Relaxed structures from a DFT study of the reaction Zn (adatom) + Ga (top layer) → Zn (top layer) + Ga (adatom) (incorporation of an adatom) on clean GaN(10-10)

They can include metastable forms and reference structures, such as a clean host or a free molecule. Learned potentials proposed many of the starting structures, and made any amorphous part.

A slab (Ga48H16N48Zn), relaxed in r2SCAN+rVV10 with the first 48 atoms held:
113
Lattice="12.7076 0 0 0 10.3482 0 0 0 22.5" pbc="T T F"
H 0 4.658 6
H 3.177 4.658 6
H 6.354 4.658 6
H 9.531 4.658 6
H 0 9.832 6
H 3.177 9.832 6
H 6.354 9.832 6
H 9.531 9.832 6
H 0 2.281 6.529
H 3.177 2.281 6.529
H 6.354 2.281 6.529
H 9.531 2.281 6.529
H 0 7.455 6.529
H 3.177 7.455 6.529
H 6.354 7.455 6.529
H 9.531 7.455 6.529
Ga 0 0 7.483
Ga 3.177 0 7.483
Ga 6.354 0 7.483
Ga 9.531 0 7.483
N 0 1.949 7.483
N 3.177 1.949 7.483
N 6.354 1.949 7.483
N 9.531 1.949 7.483
Ga 0 5.174 7.483
Ga 3.177 5.174 7.483
Ga 6.354 5.174 7.483
Ga 9.531 5.174 7.483
N 0 7.123 7.483
N 3.177 7.123 7.483
N 6.354 7.123 7.483
N 9.531 7.123 7.483
Ga 1.589 2.587 8.4
Ga 4.765 2.587 8.4
Ga 7.942 2.587 8.4
Ga 11.119 2.587 8.4
N 1.589 4.536 8.4
N 4.765 4.536 8.4
N 7.942 4.536 8.4
N 11.119 4.536 8.4
Ga 1.589 7.761 8.4
Ga 4.765 7.761 8.4
Ga 7.942 7.761 8.4
Ga 11.119 7.761 8.4
N 1.589 9.71 8.4
N 4.765 9.71 8.4
N 7.942 9.71 8.4
N 11.119 9.71 8.4
N 1.588 1.923 10.222
N 4.776 1.928 10.224
N 7.942 1.925 10.215
N 11.109 1.928 10.224
Ga 1.588 5.13 10.246
Ga 4.766 5.127 10.246
Ga 7.942 5.128 10.244
Ga 11.118 5.127 10.246
N 1.589 7.098 10.221
N 4.764 7.096 10.22
N 7.942 7.096 10.217
N 11.121 7.096 10.22
Ga 1.588 10.309 10.249
Ga 4.764 10.317 10.242
Ga 7.942 10.319 10.233
Ga 11.121 10.317 10.243
Ga 3.183 2.583 11.108
Ga 6.377 2.593 11.14
Ga 9.508 2.593 11.14
Ga 12.702 2.583 11.107
Ga 6.353 7.747 11.099
Ga 9.531 7.747 11.099
Ga 0 7.761 11.105
Ga 3.177 7.761 11.105
N 0.001 4.52 11.161
N 3.176 4.52 11.161
N 6.355 4.529 11.159
N 9.529 4.529 11.159
N 3.181 9.697 11.17
N 6.364 9.686 11.161
N 9.521 9.686 11.161
N 12.703 9.697 11.17
N 0.002 1.903 13.001
N 3.175 1.903 13.001
N 6.371 1.917 12.99
N 9.514 1.917 12.99
N 3.178 7.077 12.996
N 6.352 7.075 12.995
N 9.532 7.075 12.994
N 12.706 7.077 12.996
Ga 6.322 10.33 13.028
Ga 9.562 10.331 13.028
Ga 3.181 5.126 13.085
Ga 6.373 5.101 13.087
Ga 9.512 5.101 13.086
Ga 12.703 5.126 13.085
Ga 0.001 10.309 13.097
Ga 3.176 10.309 13.096
Ga 1.588 2.729 13.636
Ga 4.779 2.718 13.628
Ga 11.106 2.718 13.627
Ga 7.942 7.849 13.633
Ga 1.588 7.893 13.635
Ga 4.764 7.895 13.631
Ga 11.12 7.895 13.631
N 1.588 4.52 13.889
N 4.768 4.511 13.884
N 7.942 4.518 13.905
N 11.117 4.511 13.884
N 1.588 9.683 13.9
N 4.778 9.689 13.901
N 7.942 9.672 13.934
N 11.106 9.689 13.901
Ga 7.943 2.672 14.003
Zn 7.943 0.686 15.411

A slab (Ga48H16N48Zn), relaxed in r2SCAN+rVV10 with the first 48 atoms held:
113
Lattice="12.7076 0 0 0 10.3482 0 0 0 22.5" pbc="T T F"
H 0 4.658 6
H 3.177 4.658 6
H 6.354 4.658 6
H 9.531 4.658 6
H 0 9.832 6
H 3.177 9.832 6
H 6.354 9.832 6
H 9.531 9.832 6
H 0 2.281 6.529
H 3.177 2.281 6.529
H 6.354 2.281 6.529
H 9.531 2.281 6.529
H 0 7.455 6.529
H 3.177 7.455 6.529
H 6.354 7.455 6.529
H 9.531 7.455 6.529
Ga 0 0 7.483
Ga 3.177 0 7.483
Ga 6.354 0 7.483
Ga 9.531 0 7.483
N 0 1.949 7.483
N 3.177 1.949 7.483
N 6.354 1.949 7.483
N 9.531 1.949 7.483
Ga 0 5.174 7.483
Ga 3.177 5.174 7.483
Ga 6.354 5.174 7.483
Ga 9.531 5.174 7.483
N 0 7.123 7.483
N 3.177 7.123 7.483
N 6.354 7.123 7.483
N 9.531 7.123 7.483
Ga 1.589 2.587 8.4
Ga 4.765 2.587 8.4
Ga 7.942 2.587 8.4
Ga 11.119 2.587 8.4
N 1.589 4.536 8.4
N 4.765 4.536 8.4
N 7.942 4.536 8.4
N 11.119 4.536 8.4
Ga 1.589 7.761 8.4
Ga 4.765 7.761 8.4
Ga 7.942 7.761 8.4
Ga 11.119 7.761 8.4
N 1.589 9.71 8.4
N 4.765 9.71 8.4
N 7.942 9.71 8.4
N 11.119 9.71 8.4
N 1.592 1.927 10.223
N 4.765 1.923 10.217
N 7.939 1.927 10.223
N 11.119 1.925 10.223
Ga 1.589 5.131 10.246
Ga 4.765 5.135 10.24
Ga 7.942 5.131 10.246
Ga 11.119 5.131 10.248
N 1.588 7.095 10.22
N 4.765 7.098 10.22
N 7.943 7.095 10.22
N 11.119 7.097 10.221
Ga 1.587 10.311 10.244
Ga 4.765 10.308 10.244
Ga 7.943 10.311 10.244
Ga 11.119 10.308 10.246
Ga 0.003 2.586 11.109
Ga 3.189 2.581 11.119
Ga 6.342 2.581 11.119
Ga 9.528 2.586 11.109
Ga 0 7.761 11.107
Ga 3.175 7.764 11.102
Ga 6.356 7.764 11.102
Ga 9.531 7.761 11.107
N 0.002 4.522 11.168
N 3.183 4.519 11.163
N 6.348 4.519 11.163
N 9.529 4.522 11.168
N 0 9.696 11.163
N 3.176 9.697 11.158
N 6.355 9.697 11.158
N 9.531 9.696 11.163
N 0.001 1.906 13.001
N 3.182 1.906 12.991
N 6.349 1.907 12.991
N 9.529 1.906 13.001
N 0 7.076 12.998
N 3.174 7.08 12.992
N 6.356 7.08 12.992
N 9.531 7.076 12.998
Ga 0.003 5.129 13.093
Ga 3.178 5.132 13.06
Ga 6.352 5.132 13.06
Ga 9.527 5.129 13.093
Ga -0.001 10.307 13.087
Ga 3.171 10.308 13.08
Ga 6.36 10.308 13.08
Ga 9.531 10.307 13.087
Ga 1.596 2.719 13.638
Ga 7.934 2.719 13.638
Ga 11.119 2.724 13.639
Ga 1.587 7.901 13.633
Ga 4.765 7.904 13.62
Ga 7.944 7.901 13.633
Ga 11.119 7.898 13.636
Ga 4.765 2.605 13.811
N 1.6 4.514 13.895
N 4.765 4.541 13.924
N 7.931 4.514 13.895
N 11.119 4.515 13.896
N 1.588 9.69 13.89
N 4.765 9.693 13.875
N 7.943 9.69 13.89
N 11.119 9.689 13.89
Zn 4.762 3.826 15.913

A slab (Ga48H16N48Zn), relaxed in r2SCAN+rVV10 with the first 48 atoms held:
113
Lattice="12.7076 0 0 0 10.3482 0 0 0 22.5" pbc="T T F"
H 0 4.658 6
H 3.177 4.658 6
H 6.354 4.658 6
H 9.531 4.658 6
H 0 9.832 6
H 3.177 9.832 6
H 6.354 9.832 6
H 9.531 9.832 6
H 0 2.281 6.529
H 3.177 2.281 6.529
H 6.354 2.281 6.529
H 9.531 2.281 6.529
H 0 7.455 6.529
H 3.177 7.455 6.529
H 6.354 7.455 6.529
H 9.531 7.455 6.529
Ga 0 0 7.483
Ga 3.177 0 7.483
Ga 6.354 0 7.483
Ga 9.531 0 7.483
N 0 1.949 7.483
N 3.177 1.949 7.483
N 6.354 1.949 7.483
N 9.531 1.949 7.483
Ga 0 5.174 7.483
Ga 3.177 5.174 7.483
Ga 6.354 5.174 7.483
Ga 9.531 5.174 7.483
N 0 7.123 7.483
N 3.177 7.123 7.483
N 6.354 7.123 7.483
N 9.531 7.123 7.483
Ga 1.589 2.587 8.4
Ga 4.765 2.587 8.4
Ga 7.942 2.587 8.4
Ga 11.119 2.587 8.4
N 1.589 4.536 8.4
N 4.765 4.536 8.4
N 7.942 4.536 8.4
N 11.119 4.536 8.4
Ga 1.589 7.761 8.4
Ga 4.765 7.761 8.4
Ga 7.942 7.761 8.4
Ga 11.119 7.761 8.4
N 1.589 9.71 8.4
N 4.765 9.71 8.4
N 7.942 9.71 8.4
N 11.119 9.71 8.4
N 1.585 1.928 10.213
N 4.765 1.925 10.218
N 7.946 1.928 10.213
N 11.119 1.925 10.22
Ga 1.589 5.129 10.247
Ga 4.765 5.134 10.238
Ga 7.942 5.129 10.247
N 1.588 7.094 10.22
N 4.766 7.096 10.22
N 7.943 7.094 10.22
N 11.119 7.096 10.221
Ga 1.587 10.313 10.244
Ga 4.765 10.311 10.245
Ga 7.943 10.313 10.244
Ga 11.119 10.308 10.247
Ga 11.12 5.131 10.251
Ga 0.001 2.583 11.109
Ga 3.179 2.566 11.127
Ga 6.352 2.565 11.126
Ga 9.53 2.583 11.109
Ga 0 7.763 11.107
Ga 3.175 7.77 11.097
Ga 6.356 7.77 11.097
Ga 9.531 7.762 11.107
N 0.003 4.522 11.173
N 3.189 4.516 11.173
N 6.342 4.516 11.172
N 9.527 4.522 11.173
N 0 9.698 11.165
N 3.176 9.698 11.158
N 6.355 9.698 11.158
N 9.53 9.698 11.165
N 3.127 1.904 12.971
N 6.404 1.904 12.971
N 9.542 1.911 13.001
N 12.696 1.911 13.002
Ga 3.155 5.137 13.049
Ga 6.376 5.137 13.045
N 0 7.079 12.997
N 3.177 7.082 12.99
N 6.354 7.082 12.989
N 9.531 7.079 12.997
Ga 0.002 5.135 13.1
Ga 9.529 5.135 13.098
Ga 0 10.312 13.092
Ga 3.167 10.331 13.083
Ga 6.364 10.331 13.083
Ga 9.531 10.312 13.092
Ga 1.586 2.724 13.629
Ga 7.945 2.724 13.629
Ga 11.119 2.733 13.641
Ga 1.587 7.906 13.631
Ga 4.765 7.924 13.609
Ga 7.944 7.906 13.631
Ga 11.119 7.902 13.635
Zn 4.765 2.668 13.651
N 1.599 4.523 13.915
N 7.931 4.523 13.915
N 11.119 4.524 13.906
N 1.587 9.69 13.897
N 4.765 9.706 13.873
N 7.944 9.69 13.897
N 11.119 9.691 13.894
N 4.766 4.597 13.988
Ga 4.788 5.043 15.838

A slab (Ga48H16N48Zn), relaxed in r2SCAN+rVV10 with the first 48 atoms held:
113
Lattice="12.7076 0 0 0 10.3482 0 0 0 22.5" pbc="T T F"
H 0 4.658 6
H 3.177 4.658 6
H 6.354 4.658 6
H 9.531 4.658 6
H 0 9.832 6
H 3.177 9.832 6
H 6.354 9.832 6
H 9.531 9.832 6
H 0 2.281 6.529
H 3.177 2.281 6.529
H 6.354 2.281 6.529
H 9.531 2.281 6.529
H 0 7.455 6.529
H 3.177 7.455 6.529
H 6.354 7.455 6.529
H 9.531 7.455 6.529
Ga 0 0 7.483
Ga 3.177 0 7.483
Ga 6.354 0 7.483
Ga 9.531 0 7.483
N 0 1.949 7.483
N 3.177 1.949 7.483
N 6.354 1.949 7.483
N 9.531 1.949 7.483
Ga 0 5.174 7.483
Ga 3.177 5.174 7.483
Ga 6.354 5.174 7.483
Ga 9.531 5.174 7.483
N 0 7.123 7.483
N 3.177 7.123 7.483
N 6.354 7.123 7.483
N 9.531 7.123 7.483
Ga 1.589 2.587 8.4
Ga 4.765 2.587 8.4
Ga 7.942 2.587 8.4
Ga 11.119 2.587 8.4
N 1.589 4.536 8.4
N 4.765 4.536 8.4
N 7.942 4.536 8.4
N 11.119 4.536 8.4
Ga 1.589 7.761 8.4
Ga 4.765 7.761 8.4
Ga 7.942 7.761 8.4
Ga 11.119 7.761 8.4
N 1.589 9.71 8.4
N 4.765 9.71 8.4
N 7.942 9.71 8.4
N 11.119 9.71 8.4
N 1.594 1.928 10.221
N 4.765 1.927 10.221
N 7.937 1.928 10.221
N 11.119 1.923 10.222
Ga 1.592 5.124 10.249
Ga 7.939 5.123 10.249
Ga 11.119 5.13 10.245
N 1.583 7.095 10.216
N 4.765 7.093 10.216
N 7.948 7.095 10.216
N 11.119 7.099 10.22
Ga 1.583 10.319 10.241
Ga 4.765 10.325 10.23
Ga 7.948 10.319 10.24
Ga 4.765 5.121 10.25
Ga 11.119 10.31 10.252
Ga 0.003 2.584 11.112
Ga 3.188 2.586 11.145
Ga 6.342 2.586 11.145
Ga 9.528 2.584 11.112
Ga 6.359 7.75 11.086
Ga -0.001 7.762 11.104
Ga 3.172 7.75 11.086
Ga 9.532 7.762 11.103
N 3.178 4.524 11.168
N 6.353 4.524 11.168
N 9.533 4.521 11.161
N 12.706 4.521 11.161
N 0.006 9.699 11.177
N 3.188 9.687 11.156
N 6.344 9.686 11.154
N 9.525 9.699 11.177
N 3.159 1.892 12.996
N 6.372 1.892 12.995
N 9.537 1.91 13.006
N 12.701 1.91 13.006
N 3.154 7.101 12.973
N 6.377 7.101 12.973
N 9.534 7.082 12.993
N 12.705 7.082 12.992
Ga 3.126 10.332 13.013
Ga 6.405 10.332 13.009
Ga 0.004 5.13 13.082
Ga 3.194 5.127 13.102
Ga 6.336 5.127 13.103
Ga 9.528 5.13 13.083
Ga 9.533 10.319 13.107
Ga 12.705 10.319 13.106
Ga 1.602 2.727 13.634
Ga 7.929 2.726 13.634
Ga 11.119 2.738 13.641
Ga 4.765 7.799 13.616
Ga 1.574 7.905 13.629
Ga 7.957 7.905 13.63
Ga 11.119 7.898 13.634
Zn 4.765 2.803 13.735
N 1.587 4.521 13.884
N 7.944 4.521 13.884
N 11.12 4.53 13.892
N 1.6 9.695 13.922
N 4.766 9.653 13.929
N 7.93 9.695 13.922
N 11.119 9.686 13.908
N 4.765 4.67 13.976
Ga 4.784 0.239 15.635

A slab (Ga48H16N48Zn), relaxed in r2SCAN+rVV10 with the first 48 atoms held:
113
Lattice="12.7076 0 0 0 10.3482 0 0 0 22.5" pbc="T T F"
H 0 4.658 6
H 3.177 4.658 6
H 6.354 4.658 6
H 9.531 4.658 6
H 0 9.832 6
H 3.177 9.832 6
H 6.354 9.832 6
H 9.531 9.832 6
H 0 2.281 6.529
H 3.177 2.281 6.529
H 6.354 2.281 6.529
H 9.531 2.281 6.529
H 0 7.455 6.529
H 3.177 7.455 6.529
H 6.354 7.455 6.529
H 9.531 7.455 6.529
Ga 0 0 7.483
Ga 3.177 0 7.483
Ga 6.354 0 7.483
Ga 9.531 0 7.483
N 0 1.949 7.483
N 3.177 1.949 7.483
N 6.354 1.949 7.483
N 9.531 1.949 7.483
Ga 0 5.174 7.483
Ga 3.177 5.174 7.483
Ga 6.354 5.174 7.483
Ga 9.531 5.174 7.483
N 0 7.123 7.483
N 3.177 7.123 7.483
N 6.354 7.123 7.483
N 9.531 7.123 7.483
Ga 1.589 2.587 8.4
Ga 4.765 2.587 8.4
Ga 7.942 2.587 8.4
Ga 11.119 2.587 8.4
N 1.589 4.536 8.4
N 4.765 4.536 8.4
N 7.942 4.536 8.4
N 11.119 4.536 8.4
Ga 1.589 7.761 8.4
Ga 4.765 7.761 8.4
Ga 7.942 7.761 8.4
Ga 11.119 7.761 8.4
N 1.589 9.71 8.4
N 4.765 9.71 8.4
N 7.942 9.71 8.4
N 11.119 9.71 8.4
N 1.589 1.932 10.219
N 4.762 1.923 10.222
N 7.94 1.925 10.217
N 11.121 1.925 10.225
Ga 1.597 5.124 10.246
Ga 11.111 5.13 10.242
N 1.585 7.095 10.216
N 4.771 7.092 10.215
N 7.944 7.095 10.217
N 11.115 7.1 10.219
Ga 1.592 10.328 10.23
Ga 4.78 10.316 10.24
Ga 11.11 10.314 10.244
Ga 4.773 5.119 10.252
Ga 7.932 5.124 10.252
Ga 7.936 10.315 10.254
Ga 0.004 2.594 11.105
Ga 3.189 2.588 11.141
Ga 9.522 2.584 11.113
Ga 3.185 7.748 11.082
Ga 6.358 7.76 11.106
Ga 9.523 7.763 11.104
Ga 12.704 7.756 11.084
N 3.168 9.684 11.149
Ga 6.346 2.574 11.153
N 3.179 4.524 11.166
N 6.353 4.516 11.172
N 9.531 4.521 11.161
N 12.705 4.528 11.156
N 0.014 9.696 11.17
N 6.349 9.693 11.176
N 9.534 9.699 11.178
N 3.133 1.888 12.989
N 6.382 1.889 12.99
N 9.539 1.911 13.007
N 12.705 1.914 13.011
N 3.174 7.098 12.969
N 6.369 7.087 12.981
N 9.532 7.083 12.992
N 12.695 7.096 12.985
Ga 3.241 10.334 12.997
Ga 12.664 10.331 13.033
Ga 3.22 5.125 13.103
Ga 6.327 5.123 13.119
Ga 9.519 5.131 13.083
Ga 12.702 5.133 13.068
Ga 6.355 10.329 13.118
Ga 9.521 10.32 13.108
Ga 7.922 2.725 13.638
Ga 11.111 2.744 13.638
Ga 1.605 2.757 13.634
Ga 1.59 7.84 13.588
Ga 4.781 7.869 13.637
Ga 7.94 7.9 13.636
Ga 11.102 7.906 13.629
Zn 4.771 2.767 13.724
N 1.585 4.55 13.872
N 7.946 4.52 13.891
N 11.12 4.535 13.888
N 1.592 9.672 13.943
N 4.743 9.67 13.914
N 7.946 9.684 13.919
N 11.133 9.697 13.918
N 4.764 4.634 13.989
Ga 1.82 0.146 15.686

A slab (Ga48H16N48Zn), relaxed in r2SCAN+rVV10 with the first 48 atoms held:
113
Lattice="12.7076 0 0 0 10.3482 0 0 0 22.5" pbc="T T F"
H 0 4.658 6
H 3.177 4.658 6
H 6.354 4.658 6
H 9.531 4.658 6
H 0 9.832 6
H 3.177 9.832 6
H 6.354 9.832 6
H 9.531 9.832 6
H 0 2.281 6.529
H 3.177 2.281 6.529
H 6.354 2.281 6.529
H 9.531 2.281 6.529
H 0 7.455 6.529
H 3.177 7.455 6.529
H 6.354 7.455 6.529
H 9.531 7.455 6.529
Ga 0 0 7.483
Ga 3.177 0 7.483
Ga 6.354 0 7.483
Ga 9.531 0 7.483
N 0 1.949 7.483
N 3.177 1.949 7.483
N 6.354 1.949 7.483
N 9.531 1.949 7.483
Ga 0 5.174 7.483
Ga 3.177 5.174 7.483
Ga 6.354 5.174 7.483
Ga 9.531 5.174 7.483
N 0 7.123 7.483
N 3.177 7.123 7.483
N 6.354 7.123 7.483
N 9.531 7.123 7.483
Ga 1.589 2.587 8.4
Ga 4.765 2.587 8.4
Ga 7.942 2.587 8.4
Ga 11.119 2.587 8.4
N 1.589 4.536 8.4
N 4.765 4.536 8.4
N 7.942 4.536 8.4
N 11.119 4.536 8.4
Ga 1.589 7.761 8.4
Ga 4.765 7.761 8.4
Ga 7.942 7.761 8.4
Ga 11.119 7.761 8.4
N 1.589 9.71 8.4
N 4.765 9.71 8.4
N 7.942 9.71 8.4
N 11.119 9.71 8.4
N 1.59 1.93 10.219
N 4.767 1.927 10.22
N 7.938 1.926 10.221
N 11.121 1.922 10.225
Ga 1.589 5.123 10.246
Ga 4.774 5.12 10.25
Ga 11.117 5.131 10.245
N 1.577 7.092 10.211
N 4.773 7.091 10.213
N 7.945 7.098 10.219
N 11.119 7.102 10.222
Ga 1.573 10.325 10.225
Ga 4.785 10.325 10.225
Ga 7.936 5.125 10.252
Ga 7.937 10.316 10.259
Ga 11.12 10.309 10.259
Ga 0.002 2.585 11.115
Ga 3.189 2.598 11.13
Ga 9.526 2.583 11.116
Ga 3.175 7.734 11.069
Ga 6.359 7.762 11.098
Ga 9.529 7.764 11.107
Ga 12.706 7.764 11.102
N 3.18 9.672 11.097
Ga 6.345 2.577 11.155
N 3.178 4.53 11.16
N 6.354 4.52 11.172
N 9.532 4.522 11.161
N 12.705 4.523 11.163
N 0.018 9.702 11.199
N 6.335 9.697 11.197
N 9.529 9.7 11.182
Ga 3.157 10.338 12.895
N -0.001 1.911 13.018
N 3.15 1.891 12.971
N 6.372 1.893 13.003
N 9.538 1.913 13.011
N 0.002 7.095 12.997
N 3.158 7.096 12.954
N 6.369 7.105 12.979
N 9.533 7.085 12.995
Ga 0.005 5.135 13.083
Ga 3.203 5.126 13.098
Ga 6.329 5.129 13.112
Ga 9.526 5.133 13.083
Ga 0.015 10.326 13.133
Ga 6.352 10.339 13.122
Ga 9.529 10.321 13.113
Ga 1.608 2.737 13.627
Ga 7.925 2.729 13.64
Ga 11.118 2.741 13.644
Ga 4.761 7.832 13.606
Ga 1.59 7.897 13.611
Ga 7.951 7.906 13.637
Ga 11.115 7.902 13.637
Zn 4.765 2.794 13.719
N 1.59 4.529 13.882
N 7.944 4.525 13.884
N 11.122 4.534 13.888
N 7.934 9.692 13.926
N 11.131 9.691 13.915
N 4.76 4.659 13.982
N 1.672 9.702 13.961
N 4.679 9.667 13.954
Ga 3.467 10.147 15.614
